Relaxed structures from a DFT study of an interstitial O2 molecule in amorphous In-Ga-Zn oxide (In:Ga:Zn = 1:1:2)

They can include metastable forms and reference structures, such as a clean host or a free molecule. Learned potentials proposed many of the starting structures, and made any amorphous part.

A periodic cell (Ga18In18O92Zn36, net moment 2 μB), relaxed in r2SCAN:
164
Lattice="12.8108 0 0 0 12.8108 0 0 0 12.8108" pbc="T T T"
O 10.594 0.233 0.129
Ga 1.512 0.166 0.183
Zn 0.288 4.182 0.311
O 6.819 5.153 0.257
O 11.97 5.811 0.317
Zn 7.369 7.049 0.533
O 3.826 9.033 0.484
Ga 3.268 3.183 0.559
O 8.698 10.301 0.603
O 2.097 4.611 0.732
Zn 1.897 8.548 0.735
In 4.346 11.243 0.733
Ga 9.102 12.097 0.735
O 2.457 1.591 0.802
O 5.059 0.431 0.969
Ga 6.79 0.823 1.062
O 12.045 2.668 1.101
O 4.48 6.045 1.396
Ga 11.474 9.833 1.428
O 7.159 2.602 1.611
Ga 10.465 3.501 1.64
O 0.553 12.482 1.667
Zn 4.968 8.304 1.946
In 11.556 0.664 2.046
In 5.944 4.458 2.02
Ga 2.751 5.779 2.019
O 10.793 8.201 1.969
O 4.331 3.177 2.126
Zn 11.525 6.383 2.114
O 0.457 9.536 2.087
Zn 7.555 9.871 2.12
O 8.009 12.715 2.143
O 1.868 7.359 2.22
O 6.99 7.903 2.157
O 5.685 10.349 2.224
O 10.72 11.357 2.229
Zn 3.675 0.963 2.278
O 3.316 11.758 2.505
O 9.949 2.03 2.576
O 10.248 5.004 2.616
In 1.407 11.177 3.047
In 8.117 1.734 3.431
O 7.044 5.264 3.533
Ga 0.665 8.178 3.521
O 2.525 4.874 3.605
Zn 9.906 8.374 3.628
Zn 4.849 11.138 3.653
O 12.691 6.37 3.776
O 8.571 9.791 3.848
O 4.803 8.001 3.863
Zn 9.805 11.4 3.901
Zn 3.654 3.374 3.983
O 12.032 0.636 4.069
O 3.088 1.533 4.072
Zn 9.058 5.021 4.103
In 6.8 7.299 4.241
O 6.319 0.859 4.371
O 1.996 9.278 4.39
O 0.226 3.387 4.635
Ga 0.987 5.062 4.551
In 1.069 1.344 4.738
O 9.389 6.874 4.732
O 12.005 8.616 4.686
O 9.072 0.256 4.753
O 1.422 12.063 4.87
O 8.355 3.33 4.977
Ga 3.437 8.264 5.017
Zn 4.529 0.809 5.249
Zn 10.748 1.028 5.32
Zn 6.654 4.202 5.256
O 4.362 11.611 5.365
O 4.806 3.725 5.488
O 2.869 6.673 5.626
Ga 7.449 0.156 5.675
In 11.374 6.64 5.692
O 10.261 10.579 5.65
O 6.958 8.706 5.837
Ga 8.473 9.876 5.83
Zn 4.409 5.629 6.03
O 6.318 6.022 6.02
Ga 11.733 9.651 6.21
In 2.393 10.877 6.2
O 0.5 5.515 6.341
O 7.314 11.275 6.275
Zn 5.531 10.374 6.422
O 3.807 9.294 6.584
O 0.936 1.742 6.736
In 12.342 3.492 6.654
O 10.663 4.951 6.691
O 10.609 2.053 6.877
Zn 8.731 2.705 6.868
O 0.35 10.445 7.035
O 4.184 1.257 7.106
O 7.358 1.318 7.065
O 11.174 8.138 7.211
Zn 1.973 6.293 7.337
Zn 6.95 7.368 7.269
Zn 4.23 3.199 7.418
O 8.757 9.563 7.716
O 3.583 4.99 7.761
Zn 2.322 1.102 7.868
O 9.876 12.341 7.909
Zn 9.548 5.312 8.185
O 10.59 11.398 8.172
O 2.381 11.815 8.196
O 5.488 11.18 8.258
In 5.858 0.726 8.41
O 8.339 3.8 8.449
O 8.531 6.944 8.499
Ga 9.861 8.316 8.497
Zn 3.954 8.675 8.466
Zn 11.315 1.501 8.612
Ga 0.563 11.435 8.581
O 12.446 3.178 8.701
O 2.344 7.609 8.653
O 5.604 7.627 8.687
In 7.478 10.728 8.838
O 5.423 2.796 8.988
Zn 4.514 5.965 9.108
O 12.514 0.119 9.185
O 2.479 2.043 9.524
Zn 3.946 11.522 9.46
Ga 6.848 3.744 9.588
O 7.429 12.643 9.602
In 12.432 4.748 9.955
O 10.333 5.061 10.119
Zn 0.776 1.817 10.226
O 6.191 5.375 10.152
O 0.201 6.635 10.216
In 7.199 7.3 10.22
O 10.572 8.471 10.161
O 3.725 9.654 10.228
O 0.329 10.47 10.155
O 4.738 0.319 10.251
Zn 9.47 3.315 10.28
O 7.644 9.328 10.341
O 10.387 1.648 10.377
Ga 1.951 7.158 10.4
Zn 4.096 2.214 10.495
Zn 8.916 0.419 10.723
O 9.773 11.438 10.726
O 3.452 6.216 10.775
O 7.692 2.84 10.939
Zn 12.353 8.624 10.878
Zn 2.014 10.256 11.136
In 11.727 11.821 11.222
Zn 6.253 12.354 11.236
O 0.04 3.33 11.382
In 9.352 9.518 11.583
O 0.239 0.573 11.742
O 1.407 8.446 11.688
Ga 4.857 9.114 11.658
O 5.85 7.583 11.893
O 4.39 3.47 11.963
O 8.717 7.256 11.968
O 5.648 10.72 12.004
Zn 11.476 1.963 12.08
In 4.927 5.565 12.058
In 10.213 5.849 12.085
O 7.736 0.231 12.369
O 11.517 9.907 12.395
O 2.542 11.577 12.399
Zn 7.8 3.474 12.719
O 9.71 3.881 12.758

A periodic cell (Ga18In18O92Zn36, net moment 2 μB), relaxed in HSE06:
164
Lattice="12.8108 0 0 0 12.8108 0 0 0 12.8108" pbc="T T T"
O 10.594 0.226 0.139
Ga 1.511 0.16 0.18
Zn 0.266 4.18 0.31
O 6.799 5.146 0.261
O 11.935 5.799 0.309
Zn 7.347 7.045 0.526
O 3.824 9.046 0.473
Ga 3.257 3.191 0.562
O 8.701 10.308 0.595
Zn 1.9 8.543 0.731
In 4.34 11.252 0.718
Ga 9.104 12.099 0.743
O 2.468 1.585 0.774
O 2.072 4.596 0.758
O 5.068 0.418 0.984
Ga 6.792 0.817 1.078
O 12.03 2.657 1.1
O 4.465 6.014 1.387
Ga 11.48 9.834 1.44
O 7.149 2.596 1.623
Ga 10.452 3.481 1.634
O 0.554 12.487 1.664
Zn 4.968 8.354 1.95
In 11.558 0.659 2.045
In 5.93 4.454 2.014
Ga 2.741 5.774 2.024
O 10.806 8.211 1.992
O 4.323 3.181 2.123
Zn 11.505 6.378 2.115
O 0.46 9.541 2.105
Zn 7.555 9.867 2.12
O 8.013 12.717 2.149
O 1.882 7.364 2.22
O 6.973 7.9 2.155
O 5.681 10.365 2.207
O 10.732 11.359 2.237
Zn 3.656 0.964 2.267
O 3.298 11.754 2.481
O 9.945 2.017 2.581
O 10.227 4.989 2.587
In 1.4 11.186 3.041
In 8.119 1.733 3.434
O 7.027 5.268 3.519
Ga 0.678 8.175 3.526
O 2.517 4.885 3.618
Zn 9.905 8.361 3.646
Zn 4.825 11.152 3.629
O 12.698 6.37 3.748
O 8.581 9.786 3.828
O 4.796 8.045 3.865
Zn 9.796 11.394 3.902
Zn 3.635 3.373 3.976
O 12.043 0.663 4.056
O 3.074 1.532 4.068
Zn 9.059 5.024 4.089
In 6.747 7.285 4.226
O 6.333 0.888 4.384
O 2.006 9.286 4.393
Ga 0.955 5.049 4.522
O 0.206 3.381 4.644
In 1.066 1.343 4.748
O 9.478 6.837 4.737
O 12.055 8.583 4.734
O 9.079 0.26 4.754
O 1.403 12.06 4.86
O 8.353 3.33 4.973
Ga 3.441 8.288 5.03
Zn 6.649 4.2 5.238
Zn 4.527 0.827 5.252
Zn 10.744 1.073 5.288
O 4.326 11.63 5.34
O 4.803 3.709 5.477
O 2.91 6.698 5.642
O 10.255 10.531 5.636
Ga 7.456 0.152 5.667
In 11.4 6.645 5.725
O 7.026 8.638 5.809
Ga 8.463 9.861 5.819
Zn 4.41 5.607 6.034
O 6.313 6.009 6.005
Ga 11.737 9.64 6.223
In 2.369 10.883 6.189
O 7.275 11.251 6.176
O 0.515 5.523 6.313
Zn 5.492 10.449 6.432
O 3.805 9.33 6.59
O 0.975 1.774 6.728
In 12.359 3.507 6.665
O 10.713 4.973 6.751
O 10.629 2.066 6.871
Zn 8.741 2.699 6.872
O 0.345 10.457 7.041
O 4.213 1.249 7.12
O 7.39 1.282 7.079
O 11.159 8.15 7.233
Zn 1.993 6.28 7.323
Zn 6.952 7.345 7.263
Zn 4.251 3.194 7.415
O 8.733 9.597 7.728
O 3.596 4.982 7.766
Zn 2.34 1.102 7.872
O 9.855 12.313 7.877
O 10.604 11.423 8.129
Zn 9.552 5.322 8.21
O 2.384 11.811 8.185
O 5.517 11.204 8.264
In 5.886 0.738 8.425
O 8.335 3.808 8.447
O 8.53 6.958 8.514
Ga 9.839 8.345 8.504
Zn 3.95 8.671 8.463
Zn 11.339 1.52 8.612
Ga 0.572 11.443 8.586
O 12.47 3.197 8.701
O 2.357 7.586 8.661
O 5.608 7.627 8.684
In 7.465 10.712 8.881
O 5.442 2.799 8.985
Zn 4.505 5.971 9.121
O 12.534 0.13 9.175
O 2.486 2.025 9.536
Zn 3.957 11.539 9.45
Ga 6.85 3.761 9.586
O 7.441 12.627 9.614
In 12.412 4.74 9.974
O 10.329 5.048 10.143
O 4.76 0.33 10.244
Zn 0.781 1.818 10.23
O 6.191 5.384 10.156
O 0.208 6.612 10.21
In 7.192 7.302 10.222
O 10.563 8.491 10.163
O 3.732 9.668 10.22
O 0.331 10.479 10.156
Zn 9.455 3.302 10.285
O 10.386 1.648 10.369
Ga 1.947 7.141 10.401
O 7.655 9.316 10.363
Zn 4.104 2.222 10.491
Zn 8.934 0.398 10.735
O 9.798 11.429 10.735
O 3.446 6.208 10.79
O 7.676 2.857 10.937
Zn 12.351 8.619 10.87
Zn 2.017 10.242 11.134
In 11.738 11.802 11.237
Zn 6.259 12.371 11.249
O 0.032 3.322 11.382
In 9.363 9.521 11.591
O 0.234 0.553 11.741
O 1.408 8.434 11.68
Ga 4.853 9.122 11.655
O 5.837 7.587 11.881
O 4.371 3.484 11.966
O 8.711 7.237 11.973
O 5.633 10.731 11.993
Zn 11.479 1.944 12.077
In 4.92 5.566 12.06
In 10.179 5.819 12.101
O 7.74 0.241 12.384
O 11.524 9.907 12.409
O 2.539 11.577 12.391
Zn 7.78 3.466 12.725
O 9.69 3.861 12.76

A periodic cell (Ga18In18O92Zn36, charge -1, net moment 1 μB), relaxed in r2SCAN:
164
Lattice="12.8108 0 0 0 12.8108 0 0 0 12.8108" pbc="T T T"
Ga 1.487 0.186 0.088
O 10.58 0.22 0.143
Zn 0.262 4.221 0.279
O 6.8 5.153 0.259
O 11.946 5.838 0.307
Ga 3.224 3.211 0.543
Zn 7.335 7.051 0.537
O 3.816 9.043 0.486
O 8.671 10.294 0.636
O 2.424 1.603 0.741
O 2.065 4.641 0.725
Zn 1.882 8.577 0.728
In 4.319 11.249 0.738
Ga 9.054 12.095 0.721
O 5.033 0.44 0.957
O 12.037 2.663 1.043
Ga 6.762 0.834 1.06
O 4.458 6.034 1.39
Ga 11.459 9.817 1.496
O 7.145 2.609 1.604
Ga 10.464 3.497 1.618
O 0.516 12.469 1.564
In 11.548 0.672 2.034
In 5.919 4.455 2.024
Ga 2.726 5.803 2.019
O 10.768 8.193 2.003
Zn 4.945 8.34 1.963
O 4.298 3.18 2.091
Zn 11.513 6.385 2.121
O 0.448 9.566 2.141
O 7.983 12.725 2.141
Zn 3.642 0.983 2.244
O 1.855 7.389 2.212
O 6.953 7.906 2.156
Zn 7.518 9.869 2.153
O 5.649 10.38 2.262
O 10.732 11.364 2.254
O 3.272 11.777 2.496
O 9.948 2.027 2.563
O 10.257 4.987 2.611
In 1.353 11.255 3.055
In 8.108 1.74 3.424
O 7.064 5.246 3.514
O 2.462 4.872 3.586
Ga 0.673 8.199 3.561
Zn 9.924 8.372 3.688
Zn 4.816 11.217 3.673
O 12.685 6.393 3.759
O 8.573 9.784 3.834
O 4.787 7.959 3.851
Zn 9.792 11.389 3.906
O 12.073 0.641 4.045
O 3.079 1.542 4.026
Zn 3.632 3.397 3.953
Zn 9.073 5.009 4.106
In 6.76 7.248 4.243
O 6.309 0.882 4.383
O 2.026 9.257 4.431
Ga 0.911 5.027 4.511
O 0.071 3.398 4.577
O 9.069 0.257 4.73
In 1.086 1.41 4.738
O 9.434 6.838 4.75
O 11.998 8.617 4.723
O 1.403 12.102 4.902
O 8.375 3.319 4.973
Ga 3.469 8.229 5.053
Zn 6.647 4.147 5.243
Zn 4.515 0.944 5.313
Zn 10.748 1.031 5.266
O 4.822 3.65 5.4
O 4.336 11.68 5.386
O 10.249 10.564 5.637
Ga 7.449 0.153 5.665
O 2.958 6.636 5.684
In 11.386 6.643 5.723
O 7.007 8.641 5.809
Ga 8.468 9.853 5.819
O 6.31 5.962 6.033
Zn 4.401 5.44 6.092
In 2.391 10.849 6.192
O 7.301 11.257 6.213
O 0.497 5.522 6.311
Ga 11.709 9.665 6.269
Zn 5.508 10.464 6.459
O 1.281 2.109 6.644
O 3.869 9.301 6.584
In 12.347 3.492 6.673
O 10.68 4.955 6.739
O 10.644 2.031 6.839
Zn 8.762 2.686 6.863
O 0.43 10.334 7.011
O 7.398 1.289 7.076
O 4.123 1.221 7.179
O 11.175 8.126 7.247
Zn 1.968 6.29 7.328
Zn 6.944 7.337 7.252
O 8.752 9.562 7.699
Zn 3.727 3.052 7.845
O 3.506 4.952 7.825
Zn 2.141 0.902 7.896
Zn 9.524 5.332 8.189
O 2.377 11.692 8.21
O 10.28 12.161 8.182
O 5.578 11.228 8.286
O 11.124 11.151 8.288
In 5.842 0.757 8.401
O 8.348 3.785 8.443
Zn 11.261 1.24 8.544
O 8.529 6.965 8.512
Ga 9.863 8.358 8.518
Zn 3.949 8.657 8.453
Ga 0.411 11.408 8.544
O 2.318 7.624 8.645
O 12.402 3.173 8.715
O 5.585 7.592 8.669
O 0.186 0.41 8.762
In 7.638 10.842 8.822
O 5.415 2.782 9.049
Zn 4.515 5.939 9.107
O 2.58 2.192 9.398
Zn 3.965 11.508 9.4
Ga 6.852 3.735 9.586
O 7.437 12.718 9.628
In 12.413 4.781 9.918
Zn 0.787 1.959 10.034
O 10.32 5.059 10.122
Zn 9.509 3.277 10.213
O 6.197 5.373 10.155
O 0.193 6.656 10.24
In 7.173 7.333 10.195
O 10.553 8.462 10.201
O 3.735 9.647 10.219
O 0.269 10.561 10.207
O 4.714 0.292 10.273
O 10.44 1.609 10.349
O 7.64 9.365 10.305
Ga 1.947 7.179 10.395
Zn 4.124 2.158 10.562
Zn 8.929 0.447 10.747
O 3.445 6.233 10.774
O 9.73 11.432 10.837
O 7.737 2.848 10.93
Zn 12.339 8.629 10.892
Zn 2.012 10.296 11.066
Zn 6.25 12.325 11.218
O 0.103 3.366 11.345
In 11.672 11.74 11.432
O 0.222 0.55 11.598
In 9.296 9.484 11.616
O 1.405 8.489 11.671
Ga 4.848 9.126 11.659
O 5.841 7.593 11.882
Zn 11.559 1.964 12.006
O 4.369 3.482 11.965
O 8.687 7.267 11.977
O 5.654 10.716 12.039
In 4.92 5.571 12.052
In 10.186 5.858 12.075
O 7.716 0.24 12.375
O 2.538 11.589 12.367
O 11.5 9.848 12.462
Zn 7.797 3.486 12.709
O 9.698 3.901 12.759

A periodic cell (Ga18In18O92Zn36, charge -1, net moment 1 μB), relaxed in HSE06:
164
Lattice="12.8108 0 0 0 12.8108 0 0 0 12.8108" pbc="T T T"
Ga 1.482 0.181 0.081
O 10.58 0.197 0.154
Zn 0.239 4.214 0.278
O 6.783 5.147 0.261
O 11.915 5.825 0.295
Ga 3.21 3.224 0.538
Zn 7.307 7.048 0.53
O 3.827 9.063 0.485
O 8.676 10.302 0.633
O 2.436 1.6 0.692
Zn 1.897 8.576 0.722
In 4.314 11.263 0.727
Ga 9.039 12.101 0.703
O 2.036 4.627 0.75
O 5.04 0.432 0.961
O 12.021 2.644 1.036
Ga 6.761 0.832 1.077
O 4.446 5.985 1.375
Ga 11.473 9.81 1.511
O 7.135 2.601 1.615
Ga 10.449 3.467 1.599
O 0.524 12.491 1.568
In 11.543 0.659 2.036
In 5.905 4.439 2.011
Ga 2.719 5.802 2.017
O 10.788 8.193 2.021
Zn 4.958 8.427 1.989
O 4.289 3.169 2.076
Zn 11.501 6.372 2.123
O 7.984 12.72 2.137
Zn 3.617 0.994 2.221
O 1.885 7.402 2.21
O 6.939 7.911 2.152
O 0.463 9.568 2.154
Zn 7.525 9.877 2.165
O 5.651 10.414 2.263
O 10.778 11.353 2.28
O 9.932 2.004 2.545
O 3.257 11.783 2.471
O 10.246 4.96 2.573
In 1.348 11.265 3.037
In 8.113 1.725 3.427
O 7.056 5.235 3.489
O 2.463 4.895 3.596
Ga 0.692 8.198 3.566
O 12.707 6.399 3.725
Zn 9.91 8.339 3.693
Zn 4.8 11.277 3.659
O 8.602 9.778 3.813
Zn 3.598 3.395 3.924
O 4.798 8.001 3.865
Zn 9.806 11.373 3.914
O 12.063 0.683 4.038
O 3.046 1.543 4.013
Zn 9.088 4.988 4.087
In 6.721 7.21 4.219
O 6.317 0.894 4.386
O 2.041 9.255 4.443
Ga 0.894 5.03 4.49
O 0.073 3.404 4.594
O 9.071 0.247 4.733
In 1.071 1.403 4.741
O 9.549 6.773 4.733
O 12.051 8.59 4.768
O 1.359 12.088 4.88
O 8.377 3.303 4.967
Ga 3.486 8.25 5.072
Zn 6.644 4.13 5.215
Zn 4.509 1.013 5.316
Zn 10.736 1.054 5.263
O 4.821 3.611 5.352
O 4.266 11.736 5.363
Ga 7.447 0.126 5.648
O 10.241 10.529 5.643
O 3.013 6.655 5.702
In 11.419 6.651 5.76
O 7.174 8.495 5.77
Ga 8.462 9.835 5.813
O 6.296 5.922 6.016
Zn 4.4 5.39 6.085
O 7.224 11.204 6.068
In 2.35 10.855 6.175
O 0.517 5.541 6.286
Ga 11.712 9.657 6.276
Zn 5.422 10.606 6.481
O 1.27 2.093 6.635
O 3.871 9.348 6.589
In 12.362 3.508 6.678
O 10.655 2.055 6.837
O 10.741 4.984 6.811
Zn 8.757 2.666 6.871
O 0.418 10.349 7.023
O 7.418 1.233 7.08
O 4.148 1.229 7.198
Zn 6.95 7.281 7.242
Zn 1.995 6.287 7.312
O 11.148 8.145 7.263
O 8.72 9.617 7.722
O 3.52 4.943 7.825
Zn 2.145 0.903 7.895
Zn 3.725 3.046 7.889
Zn 9.53 5.337 8.217
O 2.377 11.693 8.196
O 10.311 12.192 8.176
O 11.123 11.188 8.302
O 5.598 11.271 8.302
In 5.862 0.775 8.417
O 8.342 3.791 8.438
Zn 3.954 8.663 8.449
Zn 11.283 1.263 8.539
O 8.53 6.977 8.531
Ga 9.834 8.393 8.521
Ga 0.411 11.419 8.555
O 12.438 3.199 8.711
O 2.343 7.606 8.651
O 5.594 7.59 8.658
O 0.201 0.418 8.767
In 7.606 10.822 8.893
O 5.431 2.784 9.057
Zn 4.504 5.952 9.116
O 2.588 2.186 9.407
Zn 3.96 11.534 9.399
Ga 6.854 3.753 9.586
O 7.443 12.709 9.644
In 12.392 4.779 9.935
Zn 0.791 1.975 10.026
O 10.316 5.051 10.148
Zn 9.493 3.272 10.234
O 6.196 5.383 10.156
O 0.201 6.642 10.222
In 7.164 7.331 10.194
O 10.539 8.486 10.199
O 3.748 9.665 10.214
O 0.267 10.565 10.21
O 4.724 0.306 10.274
O 10.439 1.615 10.344
O 7.638 9.348 10.343
Ga 1.948 7.167 10.393
Zn 4.132 2.164 10.572
Zn 8.949 0.426 10.744
O 3.437 6.22 10.785
O 7.718 2.863 10.929
Zn 12.337 8.621 10.878
O 9.737 11.417 10.864
Zn 2.01 10.284 11.066
Zn 6.246 12.358 11.24
O 0.096 3.362 11.34
In 11.673 11.714 11.455
O 0.21 0.523 11.6
In 9.304 9.472 11.633
O 1.412 8.476 11.663
Ga 4.853 9.141 11.659
O 5.827 7.596 11.867
Zn 11.57 1.939 12.001
O 4.353 3.499 11.966
O 8.684 7.253 11.987
O 5.646 10.733 12.036
In 4.914 5.574 12.054
In 10.154 5.831 12.095
O 7.718 0.262 12.384
O 2.533 11.586 12.363
O 11.511 9.838 12.478
Zn 7.776 3.479 12.713
O 9.677 3.88 12.75

A periodic cell (Ga18In18O92Zn36, charge -2), relaxed in r2SCAN:
164
Lattice="12.8108 0 0 0 12.8108 0 0 0 12.8108" pbc="T T T"
Ga 1.485 0.227 0.001
O 10.696 0.314 0.159
Zn 0.207 4.368 0.232
Ga 9.09 12.205 0.208
O 6.79 5.143 0.261
O 11.905 5.949 0.403
O 3.917 9.143 0.544
Ga 3.218 3.217 0.593
Zn 7.233 7.043 0.576
O 2.405 1.616 0.738
O 8.756 10.431 0.684
In 4.296 11.358 0.696
O 2.031 4.629 0.757
Zn 1.997 8.54 0.787
Ga 6.73 0.87 0.95
O 4.998 0.508 0.98
O 12.029 2.759 1.025
O 4.457 5.874 1.357
Ga 11.482 9.81 1.458
O 0.553 12.499 1.486
O 7.13 2.6 1.565
Ga 10.414 3.508 1.583
O 10.63 8.226 1.918
O 8.017 12.734 1.935
In 11.576 0.669 2.046
In 5.89 4.387 2.027
Zn 5.144 8.639 2.03
Ga 2.748 5.766 2.06
O 0.477 9.438 2.075
O 4.252 3.099 2.181
O 7.08 7.939 2.216
Zn 3.54 1.014 2.299
Zn 11.414 6.434 2.253
O 2.14 7.447 2.312
O 5.683 10.57 2.267
Zn 7.578 10.781 2.258
O 9.966 5.105 2.35
O 11.102 11.317 2.459
O 3.227 11.809 2.47
O 9.958 2.076 2.616
Zn 8.982 8.434 2.802
In 1.281 11.206 2.953
In 8.08 1.664 3.365
O 0.054 6.332 3.533
O 2.518 4.859 3.644
O 6.916 5.181 3.573
Ga 0.782 8.134 3.556
Zn 4.739 11.333 3.666
O 4.805 8.068 3.835
O 8.502 10.03 3.83
O 12.077 0.854 4.044
Zn 10.029 11.337 3.995
Zn 3.584 3.344 4.064
Zn 9.189 4.865 4.119
O 3.041 1.494 4.179
O 6.312 0.667 4.324
O 8.832 7.068 4.346
In 6.645 7.201 4.304
O 2.088 9.338 4.367
Ga 0.956 5.073 4.577
O 9.1 0.24 4.68
O 1.351 12.001 4.807
O 8.266 3.196 4.92
O 12.282 8.472 4.873
In 1.055 1.262 5.026
Ga 3.462 8.292 5.025
O 0.548 3.331 5.081
Zn 10.677 1.254 5.173
O 10.758 4.931 5.22
Zn 4.561 0.84 5.29
Zn 6.638 4.161 5.298
O 4.337 11.629 5.437
Ga 7.508 0.031 5.633
O 4.781 3.643 5.563
O 9.387 7.727 5.551
O 2.947 6.695 5.654
O 10.336 10.598 5.732
Ga 8.582 9.682 5.799
In 11.397 6.766 5.929
O 6.843 8.732 5.879
Zn 4.387 5.548 6.088
O 6.283 5.979 6.093
Ga 11.802 9.653 6.215
In 2.372 10.866 6.175
O 0.495 5.703 6.295
O 7.411 11.19 6.319
Zn 5.569 10.32 6.368
In 11.959 3.847 6.62
O 3.799 9.298 6.614
O 10.581 2.145 6.84
Zn 8.66 2.639 6.846
O 7.322 1.236 6.989
O 0.461 10.364 7.027
O 0.698 0.996 7.055
O 4.114 1.236 7.141
Zn 1.965 6.36 7.33
Zn 6.93 7.378 7.287
O 11.323 8.283 7.413
Zn 4.136 3.169 7.527
O 8.87 9.6 7.732
O 3.525 4.975 7.809
O 11.113 5.468 7.828
Zn 2.337 0.923 8.017
O 8.046 3.984 8.095
O 5.474 11.197 8.224
Zn 11.846 1.347 8.265
O 2.354 11.708 8.32
In 5.839 0.694 8.357
Zn 9.329 5.329 8.415
Zn 3.929 8.691 8.482
O 12.617 3.21 8.577
O 8.465 7.057 8.572
Ga 9.903 8.345 8.558
Ga 0.492 11.325 8.577
O 2.344 7.591 8.721
O 5.565 7.631 8.715
In 7.475 10.696 8.699
O 5.435 2.756 9.003
O 11.904 12.405 9.026
Zn 4.472 5.983 9.127
O 2.592 2.082 9.524
Ga 6.857 3.79 9.49
Zn 3.957 11.488 9.479
O 7.482 12.619 9.486
In 12.108 4.982 9.648
O 4.784 0.29 10.233
Zn 0.938 2.518 10.156
O 6.166 5.381 10.161
In 7.152 7.356 10.248
O 0.35 10.409 10.21
O 10.497 1.675 10.321
O 10.083 5.134 10.334
O 0.138 6.699 10.345
O 10.52 8.537 10.255
O 3.785 9.648 10.272
Zn 8.97 0.564 10.375
O 7.585 9.412 10.356
Ga 1.91 7.12 10.461
Zn 4.203 2.169 10.558
Zn 9.642 3.305 10.684
O 7.734 2.893 10.815
O 3.391 6.125 10.796
Zn 12.34 8.613 10.97
Zn 2.036 10.223 11.136
O 9.612 11.591 11.114
In 11.706 11.841 11.136
Zn 6.34 12.292 11.12
O 12.689 3.636 11.259
O 0.299 0.658 11.472
Ga 4.912 9.176 11.706
In 9.281 9.495 11.674
O 1.491 8.433 11.767
O 5.806 7.588 11.917
Zn 11.631 1.952 12.003
O 4.395 3.433 12.017
In 4.901 5.538 12.056
O 8.63 7.338 12.057
O 5.71 10.781 12.069
O 7.675 0.431 12.212
In 10.112 5.918 12.283
O 2.577 11.655 12.273
O 11.504 9.935 12.418
Zn 7.69 3.476 12.636
O 9.619 3.845 12.719
